Relaxed surfaces of Hf3Ba2Sr4S2O10 (Cmce)

Miller indices refer to the conventional cell with roughly a = 5.9 Å, b = 41.5 Å, c = 5.9 Å. A slab's termination, or an adsorbate's site, needn't be the most stable one. Unless it was free, the lattice is the bulk crystal's, which may come from another functional.

A (010) slab (4 Ba, 6 Hf, 20 O, 4 S and 8 Sr atoms), relaxed in r2SCAN:
42
Lattice="5.8987 0 0 0 5.9198 0 0 0 33.4827" pbc="T T F"
S 2.949 2.989 7.897
S 0 5.89 7.897
Sr 2.949 0.024 8.064
Sr 0 2.936 8.064
O 2.949 0.236 10.502
O 0 2.723 10.502
Sr 0 0.12 10.795
Sr 2.949 2.84 10.795
O 1.475 4.44 12.43
O 4.424 4.44 12.43
Hf 0 2.971 12.523
Hf 2.949 5.909 12.523
O 1.475 1.48 12.657
O 4.424 1.48 12.657
Ba 0 0.008 14.678
Ba 2.949 2.952 14.678
O 0 3.083 14.655
O 2.949 5.796 14.655
Hf 2.949 0 16.741
O 1.475 1.48 16.659
O 4.424 1.48 16.659
Hf 0 2.96 16.741
O 1.475 4.44 16.824
O 4.424 4.44 16.824
O 2.949 0.123 18.828
O 0 2.836 18.828
Ba 2.949 2.968 18.804
Ba 0 5.912 18.804
O 1.475 4.44 20.825
O 4.424 4.44 20.825
Hf 2.949 0.011 20.959
Hf 0 2.949 20.959
O 1.475 1.48 21.053
O 4.424 1.48 21.053
Sr 2.949 3.08 22.687
Sr 0 5.8 22.687
O 0 3.196 22.98
O 2.949 5.683 22.98
Sr 0 2.984 25.419
Sr 2.949 5.896 25.419
S 0 0.03 25.585
S 2.949 2.93 25.585
